Relaxed point defects in ZnAlAsSe (R3m)

Each is one defect in a periodic cell, named by the atoms that it adds and removes. Nearby atoms may have rearranged, and its site needn't be the most stable one. Unless it was free, the lattice is the bulk crystal's, which may come from another functional.

Ge in place of one As atom (Al12As11GeSe12Zn12, charge +1, atomic moments summing to 1.1 μB), loosely relaxed in r2SCAN:
48
Lattice="-8.0216 2.3156 -6.543 -2.0054 -8.1047 -6.543 -10.027 1.1578 6.543" pbc="T T T"
Ge -9.99 -5.77 -10.652
Al -10.092 -3.4 -9.921
Se -14.03 -3.467 -7.455
Se -10.028 -3.475 -7.466
Se -6.02 -3.48 -7.462
Se -4.003 -6.943 -7.433
Se -8.014 -0.001 -7.436
Zn -16.024 -4.633 -6.553
Zn -8.031 -4.639 -6.563
Zn -12.033 -4.611 -6.546
Zn -10.036 -1.161 -6.55
As -16.035 -4.631 -4.133
As -12.032 -4.612 -4.121
As -8.037 -4.641 -4.134
As -4.054 -4.592 -4.148
As -18.046 -1.155 -4.13
As -14.04 -1.158 -4.134
As -10.015 -1.166 -4.128
As -6.005 -1.216 -4.15
As -12.036 2.333 -4.128
Al -10.038 -5.798 -3.369
Al -5.98 1.064 -3.383
Al -14.028 -5.79 -3.349
Al -6.029 -5.772 -3.348
Al -16.054 -2.323 -3.348
Al -12.045 -2.307 -3.336
Al -8.016 -2.335 -3.349
Al -4.004 -2.311 -3.343
Al -14.039 1.144 -3.337
Al -10.091 1.124 -3.308
Se -9.994 -5.766 -0.907
Se -12.024 -2.302 -0.903
Se -8.01 -2.315 -0.913
Se -4.006 -2.312 -0.905
Se -14.025 1.161 -0.903
Se -10.008 1.172 -0.885
Se -6.018 1.157 -0.928
Zn -11.99 -6.929 -0.107
Zn -14.04 -3.46 -0.023
Zn -6.015 -3.475 -0.014
Zn -10.021 -3.449 -0.007
Zn -16.033 -0.015 -0.024
Zn -12.035 0.002 0.002
Zn -8.006 -0.012 -0.013
Zn -4.018 -0.005 -0.008
As -12.025 0.004 2.425
As -8.006 -0.01 2.414
Al -10.023 -1.151 3.191

Ge in place of one As atom (Al24As23GeSe24Zn24, charge -1), relaxed in r2SCAN:
96
Lattice="12.0324 6.9469 0 12.0324 -6.9469 0 -4.0108 4.6313 -13.086" pbc="T T T"
Zn 6.014 1.136 -13.068
Zn 10.032 1.142 -13.07
Zn 14.037 1.159 -13.076
Zn -0.011 4.635 -13.068
Zn 4.017 4.634 -13.082
Zn 8.014 4.626 -13.074
Zn 12.032 4.627 -13.081
Zn 16.061 4.643 -13.063
Zn 6.027 8.115 -13.061
Zn 10.01 8.113 -13.069
Zn 14.028 8.107 -13.077
Zn 8.02 -2.321 -13.009
As 2.008 1.156 -10.656
As 10.027 1.179 -10.651
As 14.03 1.154 -10.655
As 0.014 4.62 -10.651
As 4.011 4.633 -10.661
As 8.021 4.636 -10.654
As 12.035 4.632 -10.659
As 10.042 8.102 -10.651
Ge 8.019 -2.315 -10.648
As 6.02 1.175 -10.65
As 16.03 4.624 -10.647
As 5.999 8.098 -10.644
Al 4.024 -0.004 -9.9
Al 8.027 -0.034 -9.904
Al 12.021 -0.01 -9.901
Al -2.035 3.494 -9.902
Al 2.013 3.474 -9.897
Al 6.014 3.477 -9.895
Al 10.032 3.48 -9.894
Al 14.035 3.472 -9.894
Al 18.079 3.49 -9.899
Al 4.007 6.942 -9.89
Al 12.034 6.942 -9.893
Al 8.025 6.96 -9.902
Se 4.016 -0.007 -7.452
Se 12.025 -0.015 -7.453
Se 2.015 3.467 -7.451
Se 8.025 6.966 -7.454
Se 10.048 -3.483 -7.435
Se 8.022 0.029 -7.435
Se 16.041 -0.003 -7.443
Se 6.023 3.483 -7.449
Se 10.027 3.48 -7.448
Se 14.03 3.467 -7.448
Se 18.021 3.466 -7.433
Se 12.035 6.945 -7.447
Zn 4.022 2.31 -6.552
Zn 12.024 2.3 -6.553
Zn 20.05 2.346 -6.552
Zn 6.036 -1.161 -6.549
Zn 10.005 -1.166 -6.548
Zn 14.034 -1.166 -6.545
Zn 0.004 2.32 -6.534
Zn 8.024 2.32 -6.526
Zn 16.038 2.316 -6.524
Zn 6.029 5.8 -6.545
Zn 10.018 5.795 -6.543
Zn 14.039 5.782 -6.542
As 12.038 -4.632 -4.111
As 6.015 -1.153 -4.118
As 10.025 -1.161 -4.118
As 14.035 -1.162 -4.118
As 18.051 -1.151 -4.118
As 4.017 2.319 -4.129
As 8.025 2.324 -4.103
As 12.029 2.308 -4.13
As 16.034 2.314 -4.101
As 20.049 2.321 -4.126
As 10.026 5.792 -4.118
As 14.039 5.788 -4.117
Al 8.019 -2.315 -3.342
Al 12.031 -2.319 -3.337
Al 16.048 -2.316 -3.349
Al 2.017 1.16 -3.34
Al 6.02 1.16 -3.342
Al 10.029 1.153 -3.342
Al 14.032 1.152 -3.338
Al 18.05 1.163 -3.34
Al 22.055 1.165 -3.345
Al 8.025 4.638 -3.333
Al 12.033 4.621 -3.347
Al 16.045 4.634 -3.34
Se 8.02 -2.318 -0.902
Se 12.032 -2.322 -0.897
Se 16.044 -2.318 -0.91
Se 2.014 1.157 -0.92
Se 6.017 1.158 -0.902
Se 10.03 1.163 -0.904
Se 14.033 1.154 -0.901
Se 18.05 1.157 -0.901
Se 22.058 1.158 -0.924
Se 8.025 4.637 -0.896
Se 12.03 4.624 -0.926
Se 16.036 4.633 -0.901

Ge in place of one As atom (Al24As23GeSe24Zn24, atomic moments summing to 0.5 μB), relaxed in r2SCAN:
96
Lattice="12.0324 6.9469 0 12.0324 -6.9469 0 -4.0108 4.6313 -13.086" pbc="T T T"
Ge 8.101 -2.316 -10.724
As 10 1.113 -10.669
As 2 1.167 -10.665
As 5.991 1.186 -10.663
As 14.034 1.16 -10.666
As 0.019 4.622 -10.672
As 8.025 4.637 -10.667
As 12.028 4.606 -10.67
As 4.025 4.658 -10.672
As 16.03 4.652 -10.678
As 6.047 8.146 -10.672
As 10.056 8.082 -10.671
Al 3.999 0.018 -9.89
Al 12.022 -0.02 -9.892
Al 10.011 3.45 -9.892
Al -1.991 3.452 -9.876
Al 2.018 3.486 -9.897
Al 6.018 3.493 -9.89
Al 14.033 3.467 -9.893
Al 18.018 3.524 -9.86
Al 12.041 6.927 -9.894
Al 4.015 6.971 -9.889
Al 8.044 6.955 -9.895
Al 7.944 -0.011 -9.842
Se 4.015 -0.001 -7.453
Se 12.037 -0.007 -7.455
Se 16.053 0.006 -7.453
Se 2.02 3.469 -7.458
Se 6.022 3.483 -7.451
Se 10.031 3.474 -7.454
Se 14.045 3.47 -7.459
Se 8.03 6.95 -7.457
Se 12.045 6.943 -7.455
Se 10.054 -3.484 -7.429
Se 8.018 0.028 -7.412
Se 18.05 3.483 -7.434
Zn 12.038 2.31 -6.556
Zn 10.023 -1.163 -6.546
Zn 14.041 -1.166 -6.548
Zn 6.023 -1.144 -6.528
Zn 0.018 2.316 -6.536
Zn 4.018 2.315 -6.549
Zn 8.024 2.342 -6.518
Zn 16.039 2.314 -6.533
Zn 20.068 2.32 -6.549
Zn 6.03 5.797 -6.54
Zn 10.035 5.792 -6.548
Zn 14.043 5.783 -6.544
As 12.041 -4.63 -4.12
As 6.017 -1.153 -4.11
As 10.029 -1.161 -4.122
As 14.041 -1.159 -4.127
As 18.05 -1.153 -4.117
As 4.015 2.319 -4.13
As 8.026 2.324 -4.102
As 12.035 2.31 -4.139
As 16.042 2.318 -4.114
As 20.051 2.321 -4.131
As 10.028 5.79 -4.127
As 14.042 5.788 -4.126
Al 16.046 -2.318 -3.351
Al 2.015 1.157 -3.354
Al 10.035 1.155 -3.355
Al 14.038 1.154 -3.352
Al 22.059 1.164 -3.364
Al 12.036 4.622 -3.368
Al 8.024 -2.315 -3.346
Al 12.037 -2.317 -3.348
Al 6.018 1.163 -3.348
Al 18.052 1.162 -3.35
Al 8.026 4.638 -3.342
Al 16.046 4.634 -3.348
Se 8.02 -2.316 -0.906
Se 12.03 -2.32 -0.906
Se 16.035 -2.328 -0.909
Se 2.009 1.141 -0.93
Se 6.017 1.161 -0.909
Se 10.032 1.158 -0.914
Se 14.04 1.154 -0.912
Se 18.043 1.158 -0.911
Se 22.052 1.16 -0.937
Se 8.022 4.636 -0.903
Se 12.034 4.605 -0.944
Se 16.045 4.631 -0.911
Zn 10.024 -3.489 -0.002
Zn 14.028 -3.506 -0.013
Zn 4.004 -0.002 -0.007
Zn 8.027 0.006 -0.011
Zn 12.034 -0.003 -0.006
Zn 16.041 -0.012 -0.009
Zn 20.063 0.014 -0.018
Zn 6.014 3.475 -0.005
Zn 10.034 3.475 -0.015
Zn 14.039 3.477 -0.007
Zn 18.043 3.474 -0.002
Zn 12.012 6.913 -0.01

Pd in place of one Al atom (Al11As12PdSe12Zn12, charge -1, atomic moments summing to 1.4 μB), relaxed in r2SCAN:
48
Lattice="-8.0216 2.3156 -6.543 -2.0054 -8.1047 -6.543 -10.027 1.1578 6.543" pbc="T T T"
As -10.02 -5.791 -10.653
Al -10.032 -3.472 -9.886
Se -14.053 -3.484 -7.465
Se -6.017 -3.479 -7.453
Se -3.996 -6.948 -7.44
Se -10.028 -3.464 -7.449
Se -8.011 0.006 -7.442
Zn -16.094 -4.614 -6.555
Zn -14.052 -1.18 -6.552
Zn -20.008 -4.61 -6.542
Zn -12.045 -4.606 -6.509
Zn -8.031 -4.639 -6.536
Zn -10.026 -1.149 -6.537
As -8.058 -4.661 -4.126
As -16.051 -4.645 -4.123
As -4.016 -4.625 -4.121
As -12.065 -4.52 -4.106
As -18.059 -1.164 -4.119
As -14.047 -1.171 -4.131
As -6.009 -1.175 -4.123
As -10.025 -1.146 -4.114
As -12.015 2.3 -4.114
Pd -10.132 -5.855 -3.436
Al -6.045 -5.788 -3.365
Al -14.007 -5.747 -3.35
Al -8.029 -2.353 -3.364
Al -16.048 -2.324 -3.358
Al -3.982 -2.304 -3.351
Al -12.053 -2.276 -3.346
Al -14.009 1.11 -3.349
Al -6.013 1.144 -3.345
Al -10.01 1.161 -3.328
Se -10.028 -5.785 -0.922
Se -12.029 -2.297 -0.895
Se -8.027 -2.339 -0.919
Se -4.013 -2.316 -0.907
Se -6.012 1.148 -0.907
Se -14.022 1.154 -0.898
Se -9.997 1.169 -0.882
Zn -14.031 -3.471 -0.004
Zn -10.04 -3.52 -0.007
Zn -16.035 -0.001 -0.007
Zn -12.018 0.012 0.022
Zn -8.003 -0.039 0.033
Zn -4.006 0 0.006
As -7.935 -0.092 2.435
As -11.995 0.017 2.443
Al -9.969 -1.157 3.191

Pd in place of one Al atom (Al11As12PdSe12Zn12, charge +1), relaxed in r2SCAN:
48
Lattice="-8.0216 2.3156 -6.543 -2.0054 -8.1047 -6.543 -10.027 1.1578 6.543" pbc="T T T"
As -9.976 -5.764 -10.68
Al -10.056 -3.451 -9.901
Se -10.026 -3.449 -7.45
Se -4 -6.93 -7.444
Se -14.045 -3.496 -7.423
Se -6.056 -3.505 -7.441
Se -8 0.001 -7.447
Zn -8.069 -4.666 -6.571
Zn -16.09 -4.643 -6.589
Zn -6.019 -1.184 -6.553
Zn -11.998 -4.613 -6.518
Zn -4.028 -4.624 -6.542
Zn -10.024 -1.137 -6.541
As -16.038 -4.657 -4.149
As -8.108 -4.698 -4.107
As -4.061 -4.622 -4.121
As -12.011 -4.44 -4.058
As -14.081 -1.19 -4.143
As -6.032 -1.218 -4.131
As -18.062 -1.14 -4.14
As -10.03 -1.115 -4.116
As -11.99 2.278 -4.118
Pd -10.174 -5.876 -3.462
Al -16.084 -2.345 -3.352
Al -6.01 1.11 -3.366
Al -6.048 -5.85 -3.319
Al -13.999 -5.76 -3.338
Al -8.083 -2.334 -3.322
Al -3.993 -2.308 -3.338
Al -12.063 -2.179 -3.306
Al -13.934 1.056 -3.313
Al -9.965 1.186 -3.337
Se -10.046 -5.79 -1.002
Se -12.047 -2.285 -0.875
Se -8.033 -2.325 -0.884
Se -4.007 -2.316 -0.901
Se -14.02 1.127 -0.881
Se -5.992 1.141 -0.915
Se -9.972 1.184 -0.873
Zn -10.055 -3.499 -0.034
Zn -6.018 -3.485 -0.021
Zn -11.995 0.023 0.024
Zn -7.981 0.004 0.012
Zn -3.993 -0.01 0
As -11.989 0.024 2.437
As -7.837 -0.077 2.472
Al -9.976 -1.133 3.203
Zn -10.028 1.156 6.513

Pd in place of one Al atom (Al11As12PdSe12Zn12, charge +3), loosely relaxed in r2SCAN:
48
Lattice="-8.0216 2.3156 -6.543 -2.0054 -8.1047 -6.543 -10.027 1.1578 6.543" pbc="T T T"
As -9.996 -5.771 -10.65
Al -10.044 -3.449 -9.915
Se -4.008 -6.954 -7.451
Se -10.011 -3.457 -7.462
Se -6.018 -3.481 -7.458
Se -14.028 -3.478 -7.42
Se -8.02 0.007 -7.446
Zn -11.984 -4.663 -6.663
Zn -16.005 -4.677 -6.567
Zn -8.021 -4.628 -6.646
Zn -10.038 -1.146 -6.573
Zn -8.08 2.286 -6.53
As -11.955 -4.701 -4.175
As -8.014 -4.618 -4.159
As -4.039 -4.62 -4.152
As -6.02 -1.189 -4.152
As -10.041 -1.148 -4.153
As -15.993 -4.642 -4.136
As -14.048 -1.165 -4.141
As -18.027 -1.117 -4.139
As -12.035 2.301 -4.149
Al -16.046 -2.322 -3.365
Al -12.022 -2.302 -3.353
Al -6.003 1.13 -3.372
Al -10.028 1.158 -3.399
Al -14.023 -5.882 -3.331
Al -5.994 -5.857 -3.323
Pd -9.961 -5.753 -3.254
Al -8.07 -2.253 -3.318
Al -4.045 -2.335 -3.334
Al -14.021 1.155 -3.348
Se -12.044 -2.344 -0.925
Se -8.018 -2.301 -0.871
Se -4.012 -2.317 -0.912
Se -14.06 1.149 -0.92
Se -10.037 1.15 -0.947
Se -5.992 1.168 -0.918
Se -10.045 -5.811 -0.82
Zn -12.05 -0.02 -0.075
Zn -8.018 0.064 -0.105
Zn -14.049 -3.483 -0.028
Zn -6.006 -3.47 -0.012
Zn -10.04 -3.433 -0.028
Zn -16.053 -0.015 -0.028
Zn -4.012 -0.017 -0.027
As -12.073 -0.028 2.353
As -8.047 0.091 2.378
Al -10.1 -1.109 3.217

Pd in place of one Al atom (Al11As12PdSe12Zn12, charge -3), loosely relaxed in r2SCAN:
48
Lattice="-8.0216 2.3156 -6.543 -2.0054 -8.1047 -6.543 -10.027 1.1578 6.543" pbc="T T T"
As -10.055 -5.81 -10.602
Al -10.001 -3.481 -9.863
Se -14.08 -3.464 -7.52
Se -5.945 -3.435 -7.485
Se -3.976 -6.946 -7.443
Se -10.029 -3.476 -7.44
Se -7.994 0.022 -7.445
Zn -19.981 -4.595 -6.482
Zn -16.104 -4.589 -6.501
Zn -12.128 -4.596 -6.506
Zn -7.962 -4.593 -6.529
Zn -10.001 -1.153 -6.548
As -8.036 -4.642 -4.171
As -16.04 -4.631 -4.073
As -12.001 -4.65 -4.142
As -3.956 -4.618 -4.128
As -18.041 -1.164 -4.075
As -10.011 -1.175 -4.128
As -13.995 -1.138 -4.142
As -5.972 -1.124 -4.126
As -12.034 2.331 -4.128
Al -13.975 -5.727 -3.374
Al -6.044 -5.714 -3.437
Al -12.03 -2.396 -3.414
Al -7.967 -2.383 -3.435
Al -15.99 -2.291 -3.378
Al -3.962 -2.292 -3.371
Al -14.101 1.193 -3.416
Pd -10.028 -5.794 -3.317
Al -10.06 1.133 -3.329
Al -6.006 1.177 -3.318
Se -8.022 -2.361 -0.973
Se -11.984 -2.32 -0.929
Se -4 -2.312 -0.925
Se -14.01 1.194 -0.931
Se -10.029 1.154 -0.901
Se -6.022 1.157 -0.894
Se -10.028 -5.795 -0.813
Zn -10.007 -3.554 0.039
Zn -13.984 -3.463 -0.015
Zn -6.036 -3.496 -0.018
Zn -8.038 -0.101 0.043
Zn -15.997 0.037 -0.012
Zn -12.037 -0.007 0.002
Zn -3.999 0.018 -0.005
As -11.992 0.019 2.434
As -8.019 0.028 2.406
Al -9.939 -1.144 3.168

Pd in place of one Al atom (Al11As12PdSe12Zn12, charge -2, atomic moments summing to 0.7 μB), loosely relaxed in r2SCAN:
48
Lattice="-8.0216 2.3156 -6.543 -2.0054 -8.1047 -6.543 -10.027 1.1578 6.543" pbc="T T T"
Zn -10.006 -5.767 -12.998
As -10.04 -5.794 -10.585
Al -10.028 -3.454 -9.875
Se -14.089 -3.478 -7.499
Se -5.976 -3.447 -7.486
Se -3.99 -6.947 -7.43
Se -10.037 -3.459 -7.45
Se -8.012 0.029 -7.427
Zn -7.987 -4.61 -6.595
Zn -16.101 -4.618 -6.5
Zn -12.092 -4.585 -6.505
Zn -10.026 -1.148 -6.54
As -8.068 -4.657 -4.221
As -16.018 -4.649 -4.077
As -11.983 -4.579 -4.128
As -4.013 -4.619 -4.128
As -14.034 -1.152 -4.15
As -6.008 -1.163 -4.123
As -18.052 -1.125 -4.077
As -10.035 -1.146 -4.118
As -12.027 2.307 -4.118
Al -6.077 -5.763 -3.407
Al -8.033 -2.379 -3.409
Al -16.029 -2.306 -3.382
Al -12.057 -2.33 -3.38
Al -3.98 -2.296 -3.358
Al -14.064 1.15 -3.381
Pd -10.023 -5.789 -3.284
Al -13.954 -5.732 -3.348
Al -10.038 1.154 -3.303
Al -6.002 1.151 -3.332
Se -8.053 -2.358 -0.958
Se -12.013 -2.305 -0.909
Se -4.022 -2.317 -0.915
Se -6.015 1.144 -0.907
Se -14.027 1.169 -0.911
Se -10.025 1.166 -0.876
Se -10.053 -5.806 -0.75
Zn -14.012 -3.464 -0.012
Zn -10.044 -3.532 0.043
Zn -6.058 -3.494 -0.027
Zn -8.023 -0.073 0.029
Zn -16.028 0.021 -0.006
Zn -12.036 0.005 0.015
Zn -4.008 0.004 0.004
As -11.995 0.023 2.443
As -7.955 0.016 2.408
Al -9.937 -1.111 3.196

Pd in place of one Al atom (Al11As12PdSe12Zn12, atomic moments summing to 0.7 μB), relaxed in r2SCAN:
48
Lattice="-8.0216 2.3156 -6.543 -2.0054 -8.1047 -6.543 -10.027 1.1578 6.543" pbc="T T T"
Zn -10.015 -5.775 -13.063
As -9.987 -5.769 -10.641
Al -10.049 -3.444 -9.896
Se -14.062 -3.486 -7.458
Se -10.03 -3.452 -7.459
Se -6.028 -3.488 -7.459
Se -3.999 -6.939 -7.432
Se -8.007 0.013 -7.431
Zn -8.041 -4.654 -6.598
Zn -16.097 -4.632 -6.573
Zn -12.028 -4.594 -6.521
Zn -4.017 -4.624 -6.543
Zn -10.026 -1.145 -6.538
As -8.126 -4.699 -4.17
As -16.023 -4.658 -4.14
As -4.062 -4.624 -4.122
As -12.016 -4.444 -4.097
As -14.073 -1.183 -4.142
As -6.034 -1.214 -4.13
As -18.057 -1.131 -4.136
As -10.036 -1.112 -4.114
As -11.993 2.276 -4.112
Pd -10.172 -5.876 -3.471
Al -6.078 -5.832 -3.351
Al -8.085 -2.358 -3.352
Al -16.074 -2.338 -3.362
Al -5.999 1.115 -3.359
Al -13.978 -5.748 -3.328
Al -3.989 -2.305 -3.344
Al -12.063 -2.203 -3.314
Al -13.953 1.068 -3.315
Al -9.971 1.185 -3.308
Se -10.056 -5.804 -0.935
Se -12.04 -2.283 -0.879
Se -8.035 -2.345 -0.915
Se -4.01 -2.318 -0.905
Se -14.011 1.129 -0.879
Se -5.996 1.133 -0.922
Se -9.978 1.178 -0.859
Zn -10.051 -3.52 -0.026
Zn -6.023 -3.488 -0.021
Zn -16.041 -0.015 -0.011
Zn -11.994 0.018 0.041
Zn -7.978 -0.031 0.019
Zn -3.999 -0.009 0.006
As -7.847 -0.083 2.443
As -11.982 0.025 2.456
Al -9.957 -1.13 3.217

Pd in place of one Al atom (Al11As12PdSe12Zn12, charge +2, atomic moments summing to 0.6 μB), loosely relaxed in r2SCAN:
48
Lattice="-8.0216 2.3156 -6.543 -2.0054 -8.1047 -6.543 -10.027 1.1578 6.543" pbc="T T T"
As -9.991 -5.772 -10.653
Al -10.05 -3.454 -9.9
Se -4.003 -6.951 -7.439
Se -14.037 -3.487 -7.411
Se -10.017 -3.458 -7.446
Se -6.026 -3.489 -7.444
Se -8.012 0.009 -7.439
Zn -16.044 -4.666 -6.556
Zn -11.993 -4.644 -6.585
Zn -8.033 -4.644 -6.619
Zn -4.021 -4.639 -6.553
Zn -6.026 -1.177 -6.558
Zn -10.028 -1.144 -6.548
Zn -8.049 2.301 -6.538
As -16.014 -4.65 -4.123
As -11.981 -4.585 -4.111
As -8.031 -4.643 -4.141
As -4.046 -4.623 -4.133
As -14.055 -1.174 -4.13
As -6.022 -1.202 -4.137
As -18.044 -1.132 -4.118
As -10.035 -1.137 -4.128
As -12.016 2.291 -4.129
Al -16.057 -2.33 -3.352
Al -6.007 1.119 -3.362
Al -10.005 1.167 -3.362
Al -6.011 -5.855 -3.311
Al -14.012 -5.828 -3.324
Pd -10.014 -5.792 -3.314
Al -12.039 -2.258 -3.325
Al -8.071 -2.286 -3.314
Al -4.019 -2.325 -3.327
Al -13.988 1.115 -3.329
Se -10.038 -5.794 -0.87
Se -12.045 -2.316 -0.893
Se -8.03 -2.318 -0.872
Se -4.009 -2.318 -0.898
Se -14.045 1.142 -0.897
Se -10.018 1.164 -0.906
Se -6.002 1.152 -0.909
Zn -8.016 0.03 -0.054
Zn -10.053 -3.457 -0.006
Zn -6.013 -3.475 -0.004
Zn -12.032 0 -0.016
Zn -4.008 -0.013 -0.007
As -12.034 -0.006 2.404
As -7.952 0.009 2.421
Al -10.043 -1.122 3.218

Fe in place of one Al atom (Al11As12FeSe12Zn12, charge -1, atomic moments summing to 3.6 μB), relaxed in r2SCAN:
48
Lattice="-8.0216 2.3156 -6.543 -2.0054 -8.1047 -6.543 -10.027 1.1578 6.543" pbc="T T T"
As -10.035 -5.799 -10.654
Al -10.015 -3.481 -9.882
Se -4.003 -6.957 -7.45
Se -14.041 -3.48 -7.466
Se -6.009 -3.473 -7.452
Se -10.026 -3.473 -7.447
Se -8.022 0.006 -7.448
Zn -20.024 -4.616 -6.536
Zn -16.057 -4.628 -6.528
Zn -12.052 -4.631 -6.529
Zn -8.019 -4.627 -6.518
Zn -14.056 -1.177 -6.548
Zn -10.031 -1.157 -6.541
As -12.015 -4.667 -4.127
As -16.042 -4.636 -4.106
As -8.022 -4.637 -4.112
As -3.988 -4.634 -4.127
As -18.047 -1.163 -4.106
As -14.03 -1.16 -4.125
As -10.023 -1.171 -4.12
As -6.003 -1.146 -4.125
As -12.037 2.317 -4.119
Al -14.019 -5.778 -3.362
Al -6.016 -5.766 -3.375
Al -12.032 -2.358 -3.375
Al -16.033 -2.315 -3.355
Al -7.998 -2.336 -3.372
Al -4.003 -2.316 -3.354
Al -10.039 1.145 -3.35
Al -14.068 1.169 -3.373
Fe -10.009 -5.784 -3.297
Al -6.012 1.163 -3.337
Se -10.009 -5.784 -0.857
Se -12.028 -2.319 -0.917
Se -8.024 -2.326 -0.92
Se -4.016 -2.318 -0.91
Se -14.035 1.158 -0.915
Se -10.026 1.151 -0.914
Se -6.018 1.158 -0.901
Zn -14.03 -3.48 -0.011
Zn -10.032 -3.495 0.014
Zn -16.041 0.004 -0.008
Zn -12.037 -0.006 -0.002
Zn -8.028 -0.029 0.022
Zn -4.014 0.001 0.002
As -12.032 -0.005 2.424
As -8.039 0.024 2.422
Al -10.004 -1.155 3.183

Fe in place of one Al atom (Al11As12FeSe12Zn12, charge +1, atomic moments summing to 3.6 μB), relaxed in r2SCAN:
48
Lattice="-8.0216 2.3156 -6.543 -2.0054 -8.1047 -6.543 -10.027 1.1578 6.543" pbc="T T T"
As -10.003 -5.779 -10.66
Al -10.042 -3.463 -9.888
Se -3.983 -6.948 -7.447
Se -14.034 -3.482 -7.428
Se -10.026 -3.458 -7.449
Se -6.035 -3.493 -7.439
Se -8.004 0.022 -7.444
Zn -8.05 -4.655 -6.581
Zn -12.021 -4.641 -6.567
Zn -10.021 -1.144 -6.551
Zn -16.038 -4.655 -6.531
Zn -20.041 -4.622 -6.536
Zn -14.039 -1.162 -6.544
As -16.018 -4.654 -4.113
As -8.044 -4.653 -4.125
As -11.961 -4.641 -4.13
As -4.036 -4.63 -4.135
As -14.058 -1.174 -4.123
As -10.038 -1.151 -4.13
As -6.023 -1.191 -4.137
As -18.05 -1.13 -4.11
As -12.027 2.295 -4.131
Al -10.012 1.161 -3.357
Al -14.014 -5.812 -3.335
Fe -10.023 -5.791 -3.29
Al -6.021 -5.839 -3.317
Al -16.064 -2.333 -3.347
Al -12.046 -2.308 -3.346
Al -8.062 -2.306 -3.319
Al -4.021 -2.327 -3.336
Al -14.032 1.135 -3.346
Al -6.012 1.131 -3.35
Se -9.988 -5.766 -0.889
Se -12.037 -2.319 -0.906
Se -8.021 -2.313 -0.888
Se -4.005 -2.312 -0.902
Se -14.041 1.147 -0.906
Se -6.004 1.143 -0.912
Se -10.018 1.157 -0.916
Zn -14.045 -3.478 -0.015
Zn -10.038 -3.456 0.015
Zn -16.048 -0.017 -0.018
Zn -12.031 -0.003 -0.026
Zn -8.02 0.006 -0.022
Zn -3.998 0.001 -0.01
As -12.031 -0.003 2.4
As -7.99 0.06 2.415
Al -10.032 -1.131 3.211

Fe in place of one Al atom (Al11As12FeSe12Zn12, charge +3, atomic moments summing to 2.3 μB), relaxed in r2SCAN:
48
Lattice="-8.0216 2.3156 -6.543 -2.0054 -8.1047 -6.543 -10.027 1.1578 6.543" pbc="T T T"
As -9.994 -5.773 -10.66
Al -10.04 -3.458 -9.894
Se -4.007 -6.957 -7.433
Se -14.021 -3.47 -7.399
Se -10.009 -3.458 -7.441
Se -6.023 -3.488 -7.432
Se -8.016 -0.001 -7.434
Zn -15.996 -4.677 -6.559
Zn -11.98 -4.646 -6.615
Zn -8.029 -4.636 -6.609
Zn -4.027 -4.647 -6.551
Zn -6.028 -1.182 -6.555
Zn -14.02 -1.143 -6.531
Zn -10.033 -1.15 -6.547
Zn -8.053 2.293 -6.543
As -11.932 -4.704 -4.128
As -8.065 -4.652 -4.108
As -16 -4.641 -4.128
As -4.039 -4.628 -4.129
As -14.046 -1.168 -4.116
As -10.043 -1.154 -4.123
As -6.023 -1.19 -4.132
As -18.03 -1.132 -4.133
As -12.04 2.299 -4.121
Al -6.006 1.135 -3.356
Al -10.016 1.165 -3.377
Al -14.025 -5.858 -3.317
Fe -9.992 -5.776 -3.269
Al -6.009 -5.848 -3.303
Al -16.047 -2.325 -3.34
Al -12.031 -2.309 -3.332
Al -8.066 -2.275 -3.306
Al -4.036 -2.333 -3.317
Al -14.031 1.147 -3.333
Se -10.02 -5.801 -0.916
Se -12.04 -2.342 -0.906
Se -8.008 -2.297 -0.859
Se -4.002 -2.312 -0.89
Se -14.053 1.147 -0.907
Se -10.027 1.163 -0.913
Se -5.996 1.165 -0.901
Zn -12.037 -0.015 -0.053
Zn -8.013 0.06 -0.073
Zn -10.027 -3.432 -0.023
Zn -4.016 -0.011 -0.004
As -12.052 -0.019 2.379
As -8.037 0.111 2.417
Al -10.076 -1.127 3.226

Fe in place of one Al atom (Al11As12FeSe12Zn12, charge -3, atomic moments summing to 2.5 μB), loosely relaxed in r2SCAN:
48
Lattice="-8.0216 2.3156 -6.543 -2.0054 -8.1047 -6.543 -10.027 1.1578 6.543" pbc="T T T"
As -10.031 -5.798 -10.622
Al -10.023 -3.465 -9.861
Se -3.99 -6.952 -7.454
Se -14.062 -3.478 -7.494
Se -5.964 -3.451 -7.475
Se -8.013 0.009 -7.45
Se -10.033 -3.488 -7.433
Zn -19.968 -4.588 -6.515
Zn -16.124 -4.583 -6.529
Zn -12.09 -4.611 -6.483
Zn -7.962 -4.603 -6.484
Zn -14.085 -1.188 -6.542
Zn -10.024 -1.161 -6.548
As -11.985 -4.652 -4.091
As -8.134 -4.694 -4.109
As -16.057 -4.638 -4.101
As -4 -4.621 -4.108
As -18.063 -1.173 -4.103
As -14.02 -1.156 -4.116
As -10.021 -1.166 -4.127
As -5.988 -1.16 -4.103
As -12.036 2.315 -4.125
Al -14.008 -5.749 -3.384
Al -6.08 -5.745 -3.424
Al -12.017 -2.362 -3.376
Al -8.008 -2.392 -3.424
Al -16.033 -2.309 -3.382
Al -10.047 1.141 -3.354
Al -14.068 1.18 -3.37
Fe -10.072 -5.827 -3.333
Al -3.958 -2.294 -3.348
Al -6.001 1.153 -3.319
Se -10.028 -5.793 -0.952
Se -8.032 -2.337 -0.952
Se -12.006 -2.321 -0.905
Se -4.029 -2.324 -0.901
Se -14.032 1.173 -0.901
Se -10.021 1.163 -0.914
Se -6.031 1.153 -0.893
Zn -10.018 -3.569 0.011
Zn -13.998 -3.479 0.003
Zn -16.029 0.024 0.009
Zn -12.031 0 -0.006
Zn -4.01 0.01 -0.004
Zn -8.038 -0.059 0.053
As -12.002 0.007 2.423
As -8.008 0.037 2.447
Al -9.967 -1.162 3.162
